Relaxed surfaces of MgAs2 (I4122)

Miller indices refer to the conventional cell with roughly a = 8.0 Å, c = 4.6 Å. A slab's termination, or an adsorbate's site, needn't be the most stable one. Unless it was free, the lattice is the bulk crystal's, which may come from another functional.

A (001) slab with As12 beyond the crystal's formula (44 As and 16 Mg atoms), relaxed in r2SCAN+rVV10:
60
Lattice="11.1686 0 0 0 11.1686 0 0 0 26.9449" pbc="T T F"
As 9.019 1.14 7.63
As 2.15 10.028 7.63
As 9.528 3.495 7.893
As 1.641 7.673 7.893
As 5.015 1.658 8.599
As 6.153 9.511 8.599
Mg 0 0 8.849
As 0.435 3.818 9.142
As 10.733 7.35 9.142
As 7.184 0.582 9.29
As 3.985 10.587 9.29
Mg 8.499 2.929 10.197
As 4.575 3.509 10.21
As 6.593 7.66 10.21
Mg 2.67 8.24 10.197
As 0.859 1.866 10.527
As 10.309 9.303 10.527
Mg 0 5.584 11.242
Mg 5.584 0 11.431
As 6.535 3.827 11.614
As 4.633 7.341 11.614
As 9.996 1.702 11.89
As 1.173 9.466 11.89
Mg 2.816 2.739 12.071
Mg 8.352 8.429 12.071
As 6.698 1.77 12.981
As 10.02 3.899 13.015
As 1.148 7.27 13.015
As 4.471 9.398 12.981
Mg 0 0 13.472
Mg 5.584 5.584 13.472
As 1.148 3.899 13.929
As 10.02 7.27 13.929
As 4.471 1.77 13.964
As 6.698 9.398 13.964
Mg 8.352 2.739 14.874
Mg 2.816 8.429 14.874
As 1.173 1.702 15.055
As 9.996 9.466 15.055
As 4.633 3.827 15.331
As 6.535 7.341 15.331
Mg 5.584 0 15.514
Mg 0 5.584 15.703
As 10.309 1.866 16.418
As 0.859 9.303 16.418
Mg 2.67 2.929 16.748
As 6.593 3.509 16.735
As 4.575 7.66 16.735
Mg 8.499 8.24 16.748
As 3.985 0.582 17.655
As 7.184 10.587 17.655
As 10.733 3.818 17.803
As 0.435 7.35 17.803
Mg 0 0 18.096
As 6.153 1.658 18.346
As 5.015 9.511 18.346
As 1.641 3.495 19.052
As 9.528 7.673 19.052
As 2.15 1.14 19.315
As 9.019 10.028 19.315

A (001) slab with As8 beyond the crystal's formula (22 As and 7 Mg atoms), relaxed in r2SCAN+rVV10:
29
Lattice="7.8974 0 0 0 7.8974 0 0 0 29.2404" pbc="T T F"
As 7.183 5.705 9.43
As 1.302 7.051 9.397
As 5.418 1.159 9.655
As 7.802 1.183 10.274
As 6.163 7.253 11.083
Mg 7.798 3.887 11.22
As 2.702 6.533 11.384
As 4.26 2.343 11.543
Mg 0.604 0.182 12.671
As 1.912 4.646 12.716
As 5.811 3.65 12.885
Mg 3.979 0.251 13.163
As 7.339 2.127 14.133
As 0.323 5.934 14.125
Mg 3.8 4.097 14.62
As 5.77 0.559 15.108
As 1.964 7.574 15.115
Mg 7.647 3.919 16.077
As 4.248 2.086 16.355
As 3.251 5.986 16.524
Mg 7.715 7.293 16.57
As 5.554 3.638 17.697
As 1.364 5.196 17.856
Mg 4.011 0.099 18.02
As 0.645 1.735 18.158
As 6.715 0.096 18.966
As 6.738 2.48 19.586
As 2.193 0.715 19.811
As 0.847 6.596 19.844

A (001) slab with As6 beyond the crystal's formula (22 As and 8 Mg atoms), relaxed in r2SCAN+rVV10:
30
Lattice="7.8974 0 0 0 7.8974 0 0 0 25.7972" pbc="T T F"
As 4.59 1.615 7.632
As 3.307 6.282 7.632
As 2.352 0.582 8.035
As 5.545 7.316 8.035
Mg 0 0 9.015
As 5.717 3.236 9.195
As 2.18 4.661 9.195
Mg 3.949 0 10.131
As 7.268 1.968 10.539
As 0.629 5.93 10.539
Mg 3.949 3.949 11.062
As 5.896 0.419 11.873
As 2.001 7.479 11.873
Mg 0 3.949 12.193
As 4.29 1.974 12.899
As 3.607 5.923 12.899
Mg 0 0 13.605
As 5.896 3.53 13.924
As 2.001 4.367 13.924
Mg 3.949 0 14.735
As 7.268 1.981 15.258
As 0.629 5.916 15.258
Mg 3.949 3.949 15.666
As 5.717 0.712 16.602
As 2.18 7.185 16.602
Mg 0 3.949 16.782
As 2.352 3.367 17.763
As 5.545 4.531 17.763
As 4.59 2.334 18.165
As 3.307 5.564 18.165

A (001) slab with As10 beyond the crystal's formula (46 As and 18 Mg atoms), relaxed in r2SCAN+rVV10:
64
Lattice="11.1686 0 0 0 11.1686 0 0 0 26.9449" pbc="T T F"
As 1.295 7.368 7.386
As 7.812 4.339 7.478
As 4.412 8.984 7.492
As 1.99 9.696 7.461
As 7.241 2.046 8.051
As 3.573 6.756 8.107
Mg 5.797 5.384 8.858
As 0.782 3.874 9.031
As 5.014 1.859 9.102
As 9.666 4.828 9.18
As 6.165 9.46 9.233
Mg 0.512 10.828 9.231
As 10.984 6.956 9.514
Mg 2.966 8.537 9.953
Mg 8.306 2.824 10.288
As 10.043 9.105 10.316
As 0.88 1.866 10.492
As 4.575 3.775 10.526
As 6.359 7.413 10.493
Mg 5.562 0.07 11.102
Mg 0.582 5.21 11.371
As 0.975 9.312 11.656
As 10.026 1.642 11.836
As 6.625 3.931 11.874
As 4.333 7.395 11.903
Mg 2.81 2.652 12.167
Mg 8.26 8.269 12.16
As 6.687 1.713 12.924
As 10.034 3.839 12.991
As 1.125 7.245 13.012
As 4.442 9.594 12.987
Mg 5.584 5.705 13.472
Mg 0 11.044 13.472
As 10.044 7.245 13.933
As 4.481 1.713 14.021
As 1.135 3.839 13.954
As 6.726 9.594 13.958
Mg 8.359 2.652 14.778
Mg 2.908 8.269 14.784
As 6.835 7.395 15.042
As 1.142 1.642 15.109
As 4.543 3.931 15.071
As 10.193 9.312 15.289
Mg 10.587 5.21 15.574
Mg 5.607 0.07 15.843
As 6.594 3.775 16.419
As 10.289 1.866 16.453
As 4.809 7.413 16.452
As 1.126 9.105 16.629
Mg 2.862 2.824 16.657
Mg 8.202 8.537 16.992
As 0.185 6.956 17.431
As 5.004 9.46 17.712
Mg 10.657 10.828 17.714
As 6.155 1.859 17.843
As 1.503 4.828 17.765
As 10.386 3.874 17.914
Mg 5.372 5.384 18.087
As 7.595 6.756 18.838
As 3.927 2.046 18.894
As 3.356 4.339 19.467
As 6.756 8.984 19.453
As 9.178 9.696 19.483
As 9.873 7.368 19.558

A (001) slab with As10 beyond the crystal's formula (46 As and 18 Mg atoms, net moment 1.6 μB), relaxed in r2SCAN+rVV10:
64
Lattice="11.1686 0 0 0 11.1686 0 0 0 26.9449" pbc="T T F"
As 1.37 7.403 7.37
As 7.842 4.329 7.478
As 4.49 9.044 7.532
As 2.051 9.73 7.499
As 7.233 2.032 8.026
As 3.654 6.793 8.051
Mg 5.843 5.393 8.864
As 0.809 3.874 9.043
As 5.056 1.836 9.142
As 9.693 4.824 9.189
Mg 0.515 10.826 9.238
As 6.274 9.446 9.251
As 11.014 6.954 9.5
Mg 2.932 8.486 9.942
Mg 8.296 2.829 10.273
As 10.053 9.093 10.311
As 0.884 1.863 10.494
As 4.575 3.79 10.501
As 6.397 7.393 10.513
Mg 5.613 0.024 11.113
Mg 0.572 5.208 11.375
As 0.978 9.306 11.663
As 10.022 1.642 11.824
As 6.621 3.936 11.864
As 4.351 7.396 11.886
Mg 2.821 2.661 12.158
Mg 8.277 8.267 12.17
As 6.684 1.722 12.925
As 10.034 3.831 12.991
As 1.123 7.238 13.009
As 4.445 9.592 12.981
Mg 5.584 5.709 13.472
Mg 0 11.05 13.472
As 10.046 7.238 13.936
As 4.484 1.722 14.02
As 1.134 3.831 13.954
As 6.723 9.592 13.964
Mg 8.348 2.661 14.787
Mg 2.892 8.267 14.775
As 1.147 1.642 15.121
As 4.548 3.936 15.081
As 6.818 7.396 15.059
As 10.19 9.306 15.282
Mg 10.597 5.208 15.569
Mg 5.555 0.024 15.832
As 6.593 3.79 16.444
As 4.772 7.393 16.432
As 10.285 1.863 16.45
As 1.115 9.093 16.634
Mg 2.872 2.829 16.672
Mg 8.236 8.486 17.003
As 0.155 6.954 17.445
As 4.895 9.446 17.693
Mg 10.653 10.826 17.707
As 6.112 1.836 17.803
As 1.475 4.824 17.756
As 10.359 3.874 17.902
Mg 5.326 5.393 18.081
As 3.935 2.032 18.919
As 7.514 6.793 18.894
As 6.679 9.044 19.413
As 9.118 9.73 19.446
As 3.326 4.329 19.467
As 9.798 7.403 19.575

A (001) slab with As10 beyond the crystal's formula (42 As and 16 Mg atoms), relaxed in r2SCAN+rVV10:
58
Lattice="7.8974 0 0 0 15.7948 0 0 0 25.7972" pbc="T T F"
As 4.995 11.799 7.644
As 3.484 2.295 7.673
As 2.434 4.497 7.743
As 4.709 5.563 7.671
As 4.227 9.58 8.283
As 5.616 3.423 8.367
As 4.012 13.814 8.532
Mg 0.232 3.966 9.025
As 2.183 8.602 9.083
As 2.299 0.756 9.244
Mg 7.124 11.607 9.173
As 5.881 15.217 9.244
As 5.797 7.157 9.333
Mg 3.769 4.162 10.141
Mg 3.991 11.728 10.238
As 0.616 9.857 10.449
As 7.495 13.831 10.427
As 0.678 1.973 10.566
As 7.334 5.807 10.644
Mg 3.935 7.887 11.049
Mg 4.099 0.087 11.117
As 1.959 11.434 11.768
As 6.05 12.319 11.83
As 5.845 4.317 11.9
As 1.983 3.525 11.951
Mg 7.86 7.906 12.155
Mg 0.08 15.756 12.17
As 3.569 9.874 12.808
As 4.273 5.923 12.899
As 4.432 13.82 12.899
As 3.569 1.972 12.989
Mg 7.86 3.94 13.643
Mg 0.08 11.885 13.628
As 1.983 8.321 13.847
As 5.845 7.529 13.898
As 1.959 0.412 14.03
As 6.05 15.321 13.967
Mg 3.935 3.959 14.748
Mg 4.099 11.76 14.68
As 7.334 6.039 15.153
As 0.678 9.873 15.231
As 0.616 1.989 15.349
As 7.495 13.81 15.37
Mg 3.991 0.118 15.559
Mg 3.769 7.684 15.656
As 5.797 4.689 16.464
Mg 7.124 0.239 16.624
As 2.299 11.091 16.553
As 5.881 12.424 16.554
As 2.183 3.244 16.714
Mg 0.232 7.88 16.773
As 4.012 13.827 17.266
As 5.616 8.423 17.431
As 4.227 2.266 17.514
As 4.709 6.283 18.126
As 2.434 7.349 18.054
As 3.484 9.551 18.124
As 4.995 0.047 18.153

A (001) slab with As4 beyond the crystal's formula (20 As and 8 Mg atoms), relaxed in r2SCAN+rVV10:
28
Lattice="7.8974 0 0 0 7.8974 0 0 0 25.7972" pbc="T T F"
As 3.945 2.939 7.669
As 1.768 3.725 8.413
As 6.023 3.862 8.495
Mg 3.777 0.844 9.225
As 7.369 1.897 9.184
As 0.795 5.765 9.196
Mg 4.042 4.01 10.257
As 5.942 0.402 10.542
As 2.074 7.327 10.528
Mg 0.035 3.848 11.023
As 4.44 1.907 11.846
As 3.594 5.957 11.872
Mg 0.075 7.896 12.155
As 5.97 3.519 12.881
As 2.021 4.379 12.916
Mg 4.024 0.001 13.643
As 7.542 1.94 13.925
As 0.491 5.99 13.951
Mg 3.984 4.05 14.775
As 6.023 0.571 15.269
As 1.994 7.495 15.255
Mg 0.093 3.887 15.54
As 4.744 2.132 16.601
As 3.42 6 16.614
Mg 7.726 7.053 16.572
As 2.074 4.035 17.302
As 5.717 4.173 17.385
As 7.894 4.959 18.128

A (001) slab with As4 beyond the crystal's formula (44 As and 20 Mg atoms), relaxed in r2SCAN+rVV10:
64
Lattice="11.1686 0 0 0 11.1686 0 0 0 26.9449" pbc="T T F"
As 7.437 0.91 7.357
As 10.486 4.804 7.631
As 11.084 7.215 7.739
As 5.165 1.428 7.816
As 1.561 4.12 8.504
As 6.587 7.948 8.845
Mg 8.736 3.13 8.888
Mg 9.176 0.015 9.179
As 4.78 3.371 9.219
Mg 2.22 7.224 9.224
As 6.598 10.388 9.168
As 1.358 1.778 9.314
As 10.213 8.832 9.454
Mg 11.101 5.507 10.131
As 4.665 7.435 10.284
Mg 4.578 0.576 10.383
As 6.776 3.763 10.525
As 10.445 1.794 10.612
As 1.12 9.327 10.606
Mg 2.754 3.096 11.104
Mg 8.218 8.226 11.057
As 6.736 1.621 11.744
As 4.444 9.415 11.736
As 10.136 3.871 11.914
As 1.072 7.207 11.886
Mg 5.637 5.645 12.066
Mg 0.12 11.098 12.334
As 4.508 1.709 12.855
As 6.643 9.448 12.854
As 10.028 7.236 12.984
As 1.132 3.944 13.083
Mg 8.376 2.661 13.472
Mg 2.792 8.341 13.472
As 4.452 3.944 13.862
As 6.724 7.236 13.96
As 1.076 1.709 14.09
As 10.11 9.448 14.091
Mg 5.464 11.098 14.611
Mg 11.116 5.645 14.879
As 6.616 3.871 15.031
As 4.512 7.207 15.059
As 10.017 1.621 15.201
As 1.14 9.415 15.209
Mg 2.83 3.096 15.841
Mg 8.535 8.226 15.888
As 6.308 1.794 16.333
As 4.464 9.327 16.339
As 9.977 3.763 16.42
Mg 1.006 0.576 16.562
As 0.92 7.435 16.661
Mg 5.652 5.507 16.814
As 6.54 8.832 17.49
As 4.226 1.778 17.631
As 0.805 3.371 17.726
Mg 3.364 7.224 17.721
Mg 7.577 0.015 17.766
As 10.155 10.388 17.777
Mg 8.017 3.13 18.057
As 10.166 7.948 18.1
As 4.024 4.12 18.441
As 0.419 1.428 19.129
As 5.669 7.215 19.206
As 6.267 4.804 19.314
As 9.316 0.91 19.588

A (001) slab (20 As and 10 Mg atoms), relaxed in r2SCAN+rVV10:
30
Lattice="7.8974 0 0 0 7.8974 0 0 0 25.7972" pbc="T T F"
As 2.616 5.097 7.283
As 0.569 5.86 8.135
As 7.535 1.756 8.267
Mg 3.776 7.108 8.483
As 1.349 0.147 8.824
Mg 3.327 3.726 9.304
As 5.888 0.4 9.474
Mg 7.862 3.859 9.908
As 4.446 1.901 10.733
As 3.866 5.752 10.876
Mg 7.877 7.889 11.151
As 1.956 4.486 11.692
As 6.045 3.471 11.764
Mg 4.014 7.819 12.453
As 7.661 1.974 12.899
As 0.364 5.923 12.899
Mg 4.014 4.027 13.344
As 6.045 0.477 14.033
As 1.956 7.36 14.105
Mg 7.877 3.958 14.646
As 3.866 6.094 14.921
As 4.446 2.047 15.064
Mg 7.862 0.089 15.89
As 5.888 3.549 16.323
Mg 3.327 0.222 16.493
As 1.349 3.802 16.973
Mg 3.776 4.738 17.314
As 7.535 2.192 17.53
As 0.569 5.986 17.662
As 2.616 6.749 18.514

A (001) slab with As2 beyond the crystal's formula (42 As and 20 Mg atoms), relaxed in r2SCAN+rVV10:
62
Lattice="7.8974 0 0 0 15.7948 0 0 0 25.7972" pbc="T T F"
As 0.928 0.915 6.831
As 7.832 10.807 7.423
As 2.257 2.799 7.534
As 0.635 4.739 7.665
Mg 2.749 15.413 8.142
As 6.331 3.736 8.314
As 2.048 11.649 8.264
As 5.752 11.661 8.607
Mg 2.352 6.221 8.93
Mg 7.598 1.032 9.086
As 3.452 9.824 9.142
Mg 7.558 8.823 9.151
As 4.686 13.808 9.161
As 4.826 5.45 9.328
As 3.539 1.854 9.528
Mg 0.087 11.906 10.087
Mg 0.203 4.029 10.252
As 5.964 7.228 10.499
As 1.979 8.343 10.457
As 6.022 15.313 10.554
As 2.01 0.345 10.716
Mg 4.066 11.829 10.918
Mg 4.147 3.753 11.258
As 0.47 1.922 11.822
As 0.413 9.784 11.778
As 7.524 13.822 11.76
As 7.513 5.958 11.919
Mg 4.001 7.886 12.139
Mg 4.1 0.071 12.259
As 2.051 11.368 12.7
As 2 3.52 12.918
As 5.949 12.275 12.88
As 6 4.427 13.098
Mg 0.152 15.723 13.538
Mg 0.052 7.909 13.658
As 3.564 9.837 13.878
As 3.575 1.973 14.037
As 4.362 6.011 14.02
As 4.418 13.873 13.975
Mg 0.198 12.042 14.539
Mg 0.117 3.966 14.879
As 5.959 15.45 15.081
As 2.073 0.481 15.243
As 5.928 7.452 15.34
As 2.015 8.567 15.298
Mg 4.152 11.766 15.545
Mg 4.036 3.889 15.71
As 7.487 13.941 16.269
As 0.877 10.345 16.469
As 0.737 1.987 16.636
Mg 3.61 6.972 16.646
As 7.401 5.97 16.655
Mg 3.649 14.763 16.711
Mg 6.301 9.574 16.867
As 1.803 4.134 17.19
As 5.997 4.146 17.533
As 2.383 12.059 17.483
Mg 6.698 0.382 17.656
As 4.584 11.055 18.132
As 6.206 12.996 18.264
As 3.883 4.988 18.374
As 4.877 14.88 18.966

A (211) slab (40 As and 20 Mg atoms), relaxed in r2SCAN+rVV10 with the first 24 atoms held:
60
Lattice="6.0377 0 0 0.8015 16.9413 0 0 0 28.3165" pbc="T T F"
Mg 1.273 5.034 11.398
Mg 4.693 13.504 11.398
As 1.76 8.233 12.759
As 5.18 16.703 12.759
Mg 4.292 3.193 13.498
As 4.643 5.825 13.537
Mg 1.674 11.663 13.498
As 2.024 14.296 13.537
As 2.197 6.002 13.693
As 5.616 14.473 13.693
As 5.952 1.182 14.003
As 3.334 9.652 14.003
Mg 5.566 8.226 14.198
Mg 2.948 16.697 14.198
As 2.633 2.955 15.558
As 6.053 11.426 15.558
As 5.515 0.547 16.337
Mg 2.547 6.386 16.297
As 2.897 9.018 16.337
Mg 5.966 14.856 16.297
As 3.069 0.724 16.492
As 0.451 9.195 16.492
As 4.206 4.374 16.802
As 1.588 12.845 16.802
As 4.968 1.996 7.112
As 2.934 9.88 7.213
As 6.305 16.679 7.582
Mg 5.062 5.718 8.138
As 0.533 3.439 8.222
As 4.515 8.268 8.239
As 2.5 16.529 8.214
As 4.186 11.641 8.303
Mg 2.859 13.911 8.407
Mg 6.493 10.058 8.528
Mg 2.766 1.985 8.59
As 0.802 13.495 9.922
As 3.426 5.097 10.008
Mg 0.066 0.067 10.613
As 0.211 2.725 10.584
Mg 3.581 8.559 10.678
As 3.727 11.189 10.746
As 3.809 2.852 10.903
As 1.285 11.267 10.868
As 5.069 6.48 11.236
As 2.399 14.931 11.178
Mg 0.472 3.017 17.088
Mg 3.839 11.499 17.092
As 1.048 6.113 18.498
As 4.391 14.695 18.466
Mg 4.175 1.152 18.871
As 3.789 8.554 18.924
Mg 4.551 6.116 18.991
Mg 6.201 9.822 19.052
As 3.738 3.694 19.18
As 1.121 12.245 19.185
Mg 1.898 14.775 19.313
As 4.728 12.435 19.394
As 1.331 3.891 19.461
As 1.807 7.923 20.007
As 5.796 16.005 20.004

A (411) slab (24 As and 12 Mg atoms), relaxed in r2SCAN+rVV10 with the first 16 atoms held:
36
Lattice="8.866 0 0 -0.0485 9.1347 0 0 0 25.639" pbc="T T F"
As 1.496 5.994 10.695
As 8.213 2.569 10.795
Mg 0 0 10.966
Mg 7.95 5.139 11.408
As 2.387 4.094 11.973
As 1.973 7.902 12.169
As 6.796 8.282 12.463
As 4.647 4.857 12.563
Mg 5.3 2.288 12.734
Mg 4.385 7.428 13.176
As 7.688 6.382 13.741
As 7.322 1.055 13.937
As 3.279 1.436 14.231
As 1.082 7.145 14.331
Mg 1.734 4.577 14.502
Mg 0.867 0.581 14.944
As 0.16 1.738 6.872
As 0.92 8.818 7.709
Mg 6.852 2.436 7.917
As 0.299 3.514 8.596
As 4.906 3.677 8.966
As 2.502 0.254 9.326
Mg 2.553 2.839 9.699
Mg 3.604 7.135 9.789
As 5.888 1.716 10.219
As 5.564 5.557 10.349
As 4.045 8.644 15.532
As 3.717 3.376 15.712
As 8.512 3.534 15.83
As 6.31 0.312 16.086
Mg 7.054 6.977 16.211
Mg 6.093 2.901 16.693
As 0.593 1.727 17.275
As 7.417 4.954 17.724
As 2.838 2.606 17.875
Mg 0.924 4.26 18.202

A (321) slab (48 As and 24 Mg atoms), relaxed in r2SCAN+rVV10 with the first 28 atoms held:
72
Lattice="12.0753 0 0 1.6742 11.9946 0 0 0 26.1812" pbc="T T F"
Mg 2.547 7.516 11.114
Mg 8.585 7.516 11.114
As 2.633 4.007 11.195
As 8.671 4.007 11.195
As 4.206 5.678 12.074
As 10.244 5.678 12.074
As 5.515 1.848 12.515
As 11.553 1.848 12.515
As 3.069 2.056 12.624
As 9.107 2.056 12.624
Mg 6.438 4.337 12.596
Mg 12.476 4.337 12.596
Mg 6.839 11.274 13.091
Mg 12.877 11.274 13.091
As 6.925 7.765 13.172
As 12.963 7.765 13.172
As 2.461 9.436 14.051
As 8.499 9.436 14.051
As 3.77 5.606 14.492
As 9.808 5.606 14.492
As 1.324 5.814 14.601
As 7.362 5.814 14.601
Mg 4.693 8.095 14.573
Mg 10.731 8.095 14.573
Mg 3.42 3.037 15.067
Mg 9.457 3.037 15.067
As 5.18 11.523 15.149
As 11.217 11.523 15.149
As 1.64 8.435 7.157
As 7.738 8.624 7.192
Mg 13.044 10.955 7.674
As 3.313 10.077 7.945
As 9.321 10.252 8.016
As 8.089 6.474 8.076
As 1.94 6.465 8.558
Mg 5.536 8.829 8.635
Mg 11.385 8.709 8.725
As 10.278 6.402 8.821
As 4.29 6.49 8.815
As 4.39 0.246 9.084
As 10.269 0.486 9.3
Mg 4.621 4.047 9.541
Mg 10.648 4.005 9.564
As 5.918 1.871 10.054
As 12.054 1.914 10.09
As 8.901 10.039 10.436
As 2.823 10.115 10.402
Mg 2.257 0.54 10.573
As 6.431 10.369 10.615
As 12.452 10.374 10.585
Mg 8.057 0.526 10.722
As 5.12 1.192 16.09
As 11.061 1.238 16.084
Mg 1.19 0.009 16.538
As 1.956 9.436 16.477
As 8.112 9.425 16.475
As 5.691 9.465 16.521
As 11.606 9.598 16.625
Mg 9.112 11.937 16.706
Mg 2.28 6.843 16.836
Mg 8.46 6.852 16.775
As 1.812 3.333 17.184
As 7.932 3.391 17.312
Mg 5.391 3.785 17.887
Mg 11.409 3.463 18.122
As 9.408 5.074 18.278
Mg 5.186 11.164 18.275
As 3.183 5.007 18.359
As 10.666 0.998 18.509
As 4.736 1.319 18.585
As 2.237 1.443 18.734
As 8.29 1.412 18.699

A (321) slab (24 As and 12 Mg atoms), relaxed in r2SCAN+rVV10 with the first 14 atoms held:
36
Lattice="6.0377 0 0 1.6742 11.9946 0 0 0 26.0995" pbc="T T F"
Mg 0 0 11.032
As 1.76 8.486 11.114
As 3.334 10.157 11.993
As 4.643 6.327 12.433
As 2.197 6.535 12.543
Mg 5.566 8.816 12.515
Mg 4.292 3.758 13.009
As 4.378 0.25 13.091
As 5.952 1.92 13.969
As 2.897 10.085 14.41
Mg 2.146 0.579 14.492
As 6.489 10.293 14.519
Mg 2.547 7.516 14.986
As 2.633 4.007 15.067
As 5.081 0.971 7.347
As 0.572 2.703 8.001
As 7.268 10.858 8.227
Mg 2.775 1.402 8.592
As 3.477 10.947 8.871
As 3.472 4.703 9.071
Mg 3.733 8.445 9.41
As 5.061 6.297 9.986
As 6.287 2.546 10.437
Mg 1.296 5.003 10.484
As 3.813 2.833 10.613
As 4.145 5.718 16.077
As 5.587 1.878 16.416
Mg 6.398 4.518 16.401
As 3.157 1.946 16.458
Mg 7.601 11.223 16.721
As 6.941 7.825 17.118
Mg 4.426 8.31 17.84
Mg 2.613 3.648 18.195
As 2.199 9.46 18.449
As 3.774 5.818 18.575
As 1.275 5.903 18.665

A (301) slab (20 As and 10 Mg atoms), relaxed in r2SCAN+rVV10 with the first 12 atoms held:
30
Lattice="7.8974 0 0 3.9487 7.9381 0 0 0 26.2148" pbc="T T F"
Mg 3.949 6.97 11.156
As 4.387 3.498 11.442
Mg 3.949 0.027 11.727
As 5.923 1.738 12.204
As 7.459 5.49 12.584
As 1.974 1.303 12.964
Mg 7.897 3.014 13.44
As 4.387 7.481 13.726
Mg 3.949 4.01 14.011
As 5.923 5.721 14.487
As 3.511 1.534 14.867
As 9.872 5.285 15.247
Mg 10.142 6.816 7.524
As 10.024 4.351 7.883
As 5.938 1.299 8.33
Mg 4.112 3.092 8.922
As 8.175 7.529 9.123
Mg 7.96 3.941 9.576
As 9.713 5.791 10.051
As 7.453 1.484 10.262
As 5.906 5.253 10.639
Mg 8.072 7.108 15.919
As 8.254 3.56 15.996
Mg 7.858 0.049 16.329
As 1.867 1.81 16.739
As 3.403 5.556 17.275
As 5.76 1.161 17.388
Mg 4.025 3.037 17.465
As 9.35 5.499 18.727
As 8.467 7.628 18.745

A (312) slab (28 As and 14 Mg atoms), relaxed in r2SCAN+rVV10 with the first 14 atoms held:
42
Lattice="6.0377 0 0 2.5469 14.0306 0 0 0 25.9626" pbc="T T F"
As 6.388 2.572 10.823
As 3.942 2.714 11.01
Mg 1.273 4.793 11.949
Mg 3.42 8.3 11.949
As 5.079 6.229 12.043
As 6.925 13.387 12.23
As 3.77 10.872 12.513
As 7.362 11.014 12.7
Mg 4.292 2.57 13.639
Mg 4.693 13.093 13.639
As 5.952 0.499 13.733
As 1.76 7.656 13.92
As 4.643 5.142 14.203
As 2.197 5.284 14.39
As 5.615 0.283 7.223
As 5.127 2.629 7.181
As 4.28 13.856 7.885
Mg 2.939 2.094 8.575
As 0.766 3.632 8.587
As 3.014 8.53 8.942
As 2.573 10.843 8.86
Mg 5.416 5.757 9.001
As 5.258 8.276 9.529
Mg 0.038 0.037 10.157
Mg 6.387 10.533 10.264
As 4.173 11.954 10.292
As 3.469 5.074 10.554
As 3.344 8.767 15.447
Mg 7.56 10.746 15.351
Mg 5.644 7.431 15.453
As 2.762 1.87 15.705
As 8.092 13.297 15.864
As 5.555 13.477 16.061
Mg 6.242 1.866 16.29
Mg 3.377 5.142 16.853
As 6.101 10.23 17.48
As 4.146 2.673 17.606
As 2.849 7.647 17.623
As 6.467 7.821 17.941
Mg 3.566 10.17 18.207
Mg 6.889 13.915 18.247
As 7.558 11.501 19.044

A (312) slab (28 As and 14 Mg atoms), relaxed in r2SCAN+rVV10 with the first 14 atoms held:
42
Lattice="6.0377 0 0 2.5469 14.0306 0 0 0 26.1501" pbc="T T F"
As 4.643 5.142 11.104
As 2.197 5.284 11.291
Mg 5.566 7.363 12.23
Mg 7.712 10.87 12.23
As 3.334 8.799 12.324
As 2.633 1.926 12.511
As 8.062 13.442 12.794
As 5.616 13.585 12.981
Mg 0.401 1.633 13.92
Mg 2.547 5.14 13.92
As 4.206 3.069 14.014
As 6.053 10.226 14.201
As 2.897 7.712 14.484
As 6.489 7.854 14.671
As 3.829 2.939 7.386
As 3.39 5.265 7.426
As 4.358 12.184 7.45
As 5.993 2.595 8.089
Mg 2.617 14.022 8.15
As 6.339 12.949 8.716
Mg 1.227 4.78 8.868
As 5.056 6.23 8.88
Mg 3.764 8.415 9.353
As 3.485 10.978 9.404
As 7.085 10.796 9.568
Mg 4.377 2.567 10.529
Mg 4.615 13.015 10.67
As 6.096 0.679 10.813
As 1.738 7.645 10.822
Mg 5.712 13.365 15.602
Mg 3.911 9.986 15.715
As 7.665 11.335 15.658
As 0.981 4.434 16.005
As 3.721 1.876 16.163
As 1.298 2.022 16.413
Mg 4.506 4.317 16.767
Mg 1.534 7.823 17.098
As 2.42 5.507 17.666
As 7.201 10.275 17.918
As 4.621 12.798 17.913
Mg 8.024 12.799 17.937
As 4.807 10.396 18.185

A (110) slab (24 As and 12 Mg atoms), relaxed in r2SCAN+rVV10:
36
Lattice="4.5909 0 0 0 11.1686 0 0 0 31.0729" pbc="T T F"
Mg 0 0 8.066
As 0.715 4.588 8.825
As 3.876 6.581 8.825
As 1.958 1.207 8.875
As 2.633 9.961 8.875
Mg 3.569 3.117 10.043
Mg 1.022 8.052 10.043
As 0.542 1.112 10.968
As 4.049 10.056 10.968
As 1.641 4.51 11.09
As 2.949 6.659 11.09
Mg 2.295 0 12.672
Mg 0 5.584 12.83
As 4.019 1.09 14.368
As 0.572 10.078 14.368
As 2.866 4.5 14.531
As 1.725 6.669 14.531
Mg 1.112 2.792 15.536
Mg 3.479 8.376 15.536
As 2.866 1.085 16.542
As 1.725 10.084 16.542
As 4.019 4.494 16.705
As 0.572 6.674 16.705
Mg 0 0 18.242
Mg 2.295 5.584 18.401
As 1.641 1.074 19.983
As 2.949 10.094 19.983
As 0.542 4.472 20.105
As 4.049 6.696 20.105
Mg 3.569 2.468 21.03
Mg 1.022 8.701 21.03
As 0.715 0.996 22.248
As 1.958 4.377 22.198
As 2.633 6.791 22.198
As 3.876 10.172 22.248
Mg 0 5.584 23.007

A (110) slab (32 As and 16 Mg atoms), relaxed in r2SCAN+rVV10 with the first 14 atoms held:
48
Lattice="6.0377 0 0 2.5469 8.4923 0 0 0 36.6572" pbc="T T F"
Mg 3.019 0 15.536
Mg 1.273 4.246 15.536
As 6.388 2.005 16.623
As 3.942 2.241 16.623
As 4.643 6.252 16.623
As 2.197 6.487 16.623
Mg 0 0 18.329
Mg 4.292 4.246 18.329
As 4.378 1.179 20.034
As 5.952 3.067 20.034
As 2.633 5.425 20.034
As 4.206 7.313 20.034
Mg 2.146 2.123 21.121
Mg 6.438 6.369 21.121
Mg 8.185 7.92 8.254
As 4.309 1.449 8.846
As 5.895 3.251 8.821
As 2.794 5.355 8.768
As 4.474 7.181 8.851
Mg 2.01 2.228 9.922
Mg 6.594 6.209 10.203
As 4.866 0.141 10.955
As 3.85 8.388 10.972
As 5.447 4.078 11.083
As 2.978 4.434 11.055
Mg 3.459 6.425 12.735
Mg 5.148 2.079 12.762
As 0.793 0.938 14.448
As 3.502 3.304 14.447
As 5.078 5.188 14.447
As 7.798 7.55 14.443
As 4.811 0.122 22.215
As 5.517 4.129 22.213
As 3.067 4.36 22.213
As 3.773 8.377 22.208
Mg 5.179 2.131 23.925
Mg 3.431 6.369 23.896
As 0.824 0.936 25.586
As 7.84 7.491 25.629
As 3.555 3.293 25.705
As 5.054 5.258 25.663
Mg 3.066 0.02 26.579
Mg 7.244 4.267 26.565
As 4.193 2.028 27.827
As 6.594 1.971 27.804
As 4.713 6.422 27.853
As 2.231 6.613 27.895
Mg 3.497 4.317 28.461
